Relaxed structures: Fm-3m Cu(111) on P6/mmm TiB2(0001)

4 cells of Cu(111) on 3 of TiB2(0001), with [1-10] along [1-100]; the film is strained by +3.8% and +3.8% in the plane and −2.5% along its normal. The learned potential PET-MAD placed the film on the substrate, for up to three pairs of terminations. DFT then relaxed up to 6 Å on each side of the interface, with the rest of the substrate held and the rest of the film rigid, and the same atoms of each slab alone.

The interface (B24Cu24Ti12), relaxed in r2SCAN+rVV10:
60
Lattice="0 5.2419 0 -4.5396 -2.621 0 0 0 38.4" pbc="T T F"
B -1.516 0.871 7.585
B -3.028 1.745 7.585
B -0.001 1.745 7.585
B -3.029 3.492 7.585
B -0.003 3.492 7.585
B -1.514 4.366 7.585
Ti -3.028 -0.002 9.081
Ti -1.515 2.619 9.081
Ti -0.002 5.24 9.081
B -1.514 0.873 10.719
B -3.027 1.746 10.719
B 0 1.746 10.719
B -3.027 3.494 10.719
B 0 3.494 10.719
B -1.513 4.367 10.719
Ti -3.026 0 12.32
Ti 0 0 12.32
Ti -1.513 2.621 12.32
B -3.026 -1.747 13.929
B -1.513 -0.874 13.929
B -1.513 0.874 13.929
B -3.026 1.747 13.929
B 0 1.747 13.929
B 0 3.495 13.929
Ti -4.538 -2.619 15.536
Ti -3.027 -0.001 15.534
Ti -1.514 2.619 15.535
B -1.516 -0.872 17.144
B -4.537 0.871 17.145
B -3.03 -1.75 17.158
B -1.513 0.877 17.157
B -3.024 1.75 17.157
B -0.001 1.744 17.158
Ti -3.023 0.002 18.689
Ti -1.49 2.663 18.697
Ti -0.027 5.197 18.702
Cu -4.051 -1.808 20.947
Cu -1.8 -0.726 20.857
Cu -4.25 0.687 20.86
Cu -1.999 1.75 20.932
Cu -3.351 -0.59 22.937
Cu -1.093 0.626 22.925
Cu -3.428 1.973 22.925
Cu -1.15 3.226 22.916
Cu -2.623 0.674 24.933
Cu -0.356 1.956 24.922
Cu -2.646 3.277 24.923
Cu -0.376 4.567 24.927
Cu -4.151 -1.973 26.925
Cu -1.881 -0.662 26.925
Cu -4.151 0.648 26.925
Cu -1.881 1.959 26.925
Cu -3.398 -0.666 28.912
Cu -1.128 0.645 28.912
Cu -3.398 1.955 28.912
Cu -1.128 3.266 28.912
Cu -2.641 0.647 30.882
Cu -0.371 1.958 30.882
Cu -2.641 3.268 30.882
Cu -0.371 4.579 30.882

The strained slab of Fm-3m Cu(111) alone (Cu24), relaxed in r2SCAN+rVV10:
24
Lattice="0 5.2419 0 -4.5396 -2.621 0 0 0 23.04" pbc="T T F"
Cu -4.151 -1.972 6.573
Cu -1.881 -0.661 6.573
Cu -4.151 0.649 6.573
Cu -1.881 1.96 6.573
Cu -3.395 -0.661 8.542
Cu -1.125 0.649 8.542
Cu -3.395 1.96 8.542
Cu -1.125 3.27 8.542
Cu -2.639 0.65 10.526
Cu -0.37 1.96 10.526
Cu -2.639 3.271 10.526
Cu -0.37 4.581 10.526
Cu -4.153 -1.971 12.51
Cu -1.883 -0.66 12.51
Cu -4.153 0.65 12.51
Cu -1.883 1.96 12.51
Cu -3.4 -0.664 14.497
Cu -1.13 0.647 14.497
Cu -3.4 1.957 14.497
Cu -1.13 3.268 14.497
Cu -2.643 0.649 16.467
Cu -0.373 1.959 16.467
Cu -2.643 3.27 16.467
Cu -0.373 4.58 16.467

The interface (B24Cu24Ti12), relaxed in r2SCAN+rVV10:
60
Lattice="0 5.2419 0 -4.5396 -2.621 0 0 0 36" pbc="T T F"
Ti -3.029 0 6.504
Ti -0.003 0 6.504
Ti -1.516 2.621 6.504
B -3.029 -1.748 8.076
B -1.516 -0.875 8.076
B -1.515 0.873 8.076
B -3.029 1.746 8.076
B -0.002 1.746 8.076
B -0.002 3.494 8.076
Ti -3.027 0 9.704
Ti -0.001 0 9.704
Ti -1.514 2.621 9.704
B -3.026 -1.747 11.298
B -1.513 -0.874 11.298
B -1.513 0.874 11.298
B -3.026 1.747 11.298
B 0 1.747 11.298
B 0 3.495 11.298
Ti -3.026 0 12.907
Ti 0 0 12.907
Ti -1.513 2.621 12.907
B -4.537 -0.876 14.505
B -4.538 0.874 14.505
B -1.511 0.873 14.506
B -3.025 1.747 14.505
B -3.026 3.493 14.505
B -1.51 4.368 14.506
Ti -3.022 -0.002 16.099
Ti -4.535 2.619 16.143
Ti -1.51 2.619 16.097
B -4.534 -0.867 17.672
B -4.537 0.86 17.676
B -1.518 0.878 17.666
B -3.009 1.738 17.677
B -3.013 3.499 17.678
B -1.515 4.36 17.671
Cu -4.497 2.606 19.22
Cu -4.489 -0.02 19.649
Cu -2.212 1.299 19.648
Cu -2.207 3.901 19.649
Cu -3.732 -1.352 21.563
Cu -1.423 -0.015 21.559
Cu -3.733 1.321 21.56
Cu -1.448 2.6 21.633
Cu -2.965 -0.024 23.556
Cu -0.689 1.277 23.59
Cu -2.969 2.596 23.589
Cu -0.69 3.915 23.588
Cu -4.479 -0.032 25.577
Cu -2.209 1.279 25.577
Cu -4.479 2.59 25.577
Cu -2.209 3.9 25.577
Cu -3.726 -1.345 27.564
Cu -1.456 -0.035 27.564
Cu -3.726 1.276 27.564
Cu -1.456 2.586 27.564
Cu -2.969 -0.033 29.534
Cu -0.699 1.278 29.534
Cu -2.969 2.588 29.534
Cu -0.699 3.899 29.534
